Relaxed structures: BaTl2Se2O8

Shear strain was applied to BaTl2Se2O8 between [0001] and [11-20]. The strain is the decrease of the right angle between them, in hundredths of a radian. Only the atoms relaxed in the strained cells.

BaTl2Se2O8 (R-3m), +1.8% shear strain between [0001] and [11-20], relaxed in HSE06:
{"group": "P-1", "cell": {"a": 5.929, "b": 5.929, "c": 8.289, "alpha": 69.55, "beta": 89.53, "gamma": 60.0}, "sites": [["Ba", "1a", 0, 0, 0], ["O", "2i", 0.266, 0.0094, 0.2679], ["O", "2i", 0.2661, 0.4619, 0.2677], ["O", "2i", 0.2807, 0.9909, 0.732], ["O", "2i", 0.3285, 0.3444, 0.9809], ["Se", "2i", 0.3954, 0.2056, 0.1965], ["Tl", "2i", 0.2068, 0.5883, 0.6149]]}

BaTl2Se2O8 (R-3m), +1.8% shear strain between [0001] and [11-20], relaxed in PBEsol:
{"group": "P-1", "cell": {"a": 5.804, "b": 5.804, "c": 8.126, "alpha": 89.53, "beta": 69.58, "gamma": 60.0}, "sites": [["Ba", "1a", 0, 0, 0], ["O", "2i", 0.0035, 0.7348, 0.7214], ["O", "2i", 0.004, 0.2664, 0.7209], ["O", "2i", 0.3425, 0.3302, 0.9817], ["O", "2i", 0.4644, 0.2652, 0.278], ["Se", "2i", 0.1995, 0.3989, 0.2045], ["Tl", "2i", 0.4056, 0.7961, 0.3943]]}

BaTl2Se2O8 (R-3m), +1.8% shear strain between [0001] and [11-20], relaxed in r2SCAN:
{"group": "P-1", "cell": {"a": 5.84, "b": 5.84, "c": 8.172, "alpha": 89.53, "beta": 69.57, "gamma": 60.0}, "sites": [["Ba", "1a", 0, 0, 0], ["O", "2i", 0.0014, 0.7327, 0.7219], ["O", "2i", 0.002, 0.2702, 0.7212], ["O", "2i", 0.3404, 0.3315, 0.9846], ["O", "2i", 0.4606, 0.2673, 0.2775], ["Se", "2i", 0.199, 0.3993, 0.2049], ["Tl", "2i", 0.4046, 0.7968, 0.3955]]}

BaTl2Se2O8 (R-3m), +3.6% shear strain between [0001] and [11-20], relaxed in HSE06:
{"group": "P-1", "cell": {"a": 5.929, "b": 5.929, "c": 8.241, "alpha": 69.93, "beta": 89.05, "gamma": 60.01}, "sites": [["Ba", "1a", 0, 0, 0], ["O", "2i", 0.2603, 0.015, 0.2678], ["O", "2i", 0.2605, 0.4671, 0.2674], ["O", "2i", 0.286, 0.9856, 0.7319], ["O", "2i", 0.3301, 0.3427, 0.9807], ["Se", "2i", 0.392, 0.209, 0.1964], ["Tl", "2i", 0.2089, 0.5866, 0.615]]}

BaTl2Se2O8 (R-3m), +3.6% shear strain between [0001] and [11-20], relaxed in PBEsol:
{"group": "P-1", "cell": {"a": 5.805, "b": 5.805, "c": 8.079, "alpha": 89.05, "beta": 69.96, "gamma": 60.01}, "sites": [["Ba", "1a", 0, 0, 0], ["O", "2i", 0.0004, 0.7289, 0.2796], ["O", "2i", 0.0013, 0.2601, 0.2785], ["O", "2i", 0.3395, 0.333, 0.9814], ["O", "2i", 0.4693, 0.2599, 0.2773], ["Se", "2i", 0.2019, 0.3962, 0.2043], ["Tl", "2i", 0.4077, 0.7938, 0.394]]}

BaTl2Se2O8 (R-3m), +3.6% shear strain between [0001] and [11-20], relaxed in r2SCAN:
{"group": "P-1", "cell": {"a": 5.84, "b": 5.84, "c": 8.125, "alpha": 89.05, "beta": 69.95, "gamma": 60.01}, "sites": [["Ba", "1a", 0, 0, 0], ["O", "2i", 0.0022, 0.7252, 0.2792], ["O", "2i", 0.0031, 0.2625, 0.278], ["O", "2i", 0.3373, 0.3343, 0.9844], ["O", "2i", 0.4652, 0.2623, 0.2768], ["Se", "2i", 0.2013, 0.3967, 0.2047], ["Tl", "2i", 0.4065, 0.7947, 0.3952]]}

BaTl2Se2O8 (R-3m), +5.4% shear strain between [0001] and [11-20], relaxed in HSE06:
{"group": "P-1", "cell": {"a": 5.929, "b": 5.929, "c": 8.193, "alpha": 70.31, "beta": 88.57, "gamma": 60.02}, "sites": [["Ba", "1a", 0, 0, 0], ["O", "2i", 0.2546, 0.0205, 0.2675], ["O", "2i", 0.2548, 0.4723, 0.2669], ["O", "2i", 0.2913, 0.9803, 0.7317], ["O", "2i", 0.332, 0.3409, 0.9803], ["Se", "2i", 0.3886, 0.2122, 0.1962], ["Tl", "2i", 0.2111, 0.5847, 0.6152]]}

BaTl2Se2O8 (R-3m), +5.4% shear strain between [0001] and [11-20], relaxed in PBEsol:
{"group": "P-1", "cell": {"a": 5.805, "b": 5.805, "c": 8.032, "alpha": 88.57, "beta": 70.34, "gamma": 60.02}, "sites": [["Ba", "1a", 0, 0, 0], ["O", "2i", 0.0049, 0.7239, 0.2799], ["O", "2i", 0.006, 0.2549, 0.2783], ["O", "2i", 0.3366, 0.3356, 0.981], ["O", "2i", 0.474, 0.2544, 0.2765], ["Se", "2i", 0.2044, 0.3932, 0.204], ["Tl", "2i", 0.41, 0.791, 0.3934]]}

BaTl2Se2O8 (R-3m), +5.4% shear strain between [0001] and [11-20], relaxed in r2SCAN:
{"group": "P-1", "cell": {"a": 5.841, "b": 5.841, "c": 8.078, "alpha": 88.57, "beta": 70.33, "gamma": 60.02}, "sites": [["Ba", "1a", 0, 0, 0], ["O", "2i", 0.0065, 0.7204, 0.2796], ["O", "2i", 0.0077, 0.2575, 0.2778], ["O", "2i", 0.3344, 0.3369, 0.9841], ["O", "2i", 0.4698, 0.257, 0.276], ["Se", "2i", 0.2036, 0.3939, 0.2045], ["Tl", "2i", 0.4085, 0.7923, 0.3947]]}
